Relaxed crystal structures

GdMn2O5 (Pbam), relaxed in r2SCAN:
{"group": "Pbam", "cell": {"a": 7.334, "b": 8.55, "c": 5.66}, "sites": [["Gd", "4g", 0.1397, 0.3277, 0], ["Mn", "4e", 0, 0, 0.2566], ["Mn", "4h", 0.0902, 0.6486, 0.5], ["O", "4f", 0, 0.5, 0.2742], ["O", "4g", 0.1606, 0.0535, 0], ["O", "4h", 0.1525, 0.0649, 0.5], ["O", "8i", 0.1011, 0.7941, 0.2472]]}

GdV2O4 (Imma), relaxed in HSE06:
{"group": "Imma", "cell": {"a": 6.88, "b": 6.721, "c": 6.948}, "sites": [["Gd", "4e", 0, 0.25, 0.8819], ["V", "4b", 0, 0, 0.5], ["V", "4c", 0.25, 0.25, 0.25], ["O", "8h", 0, 0.0633, 0.2177], ["O", "8i", 0.1794, 0.25, 0.542]]}
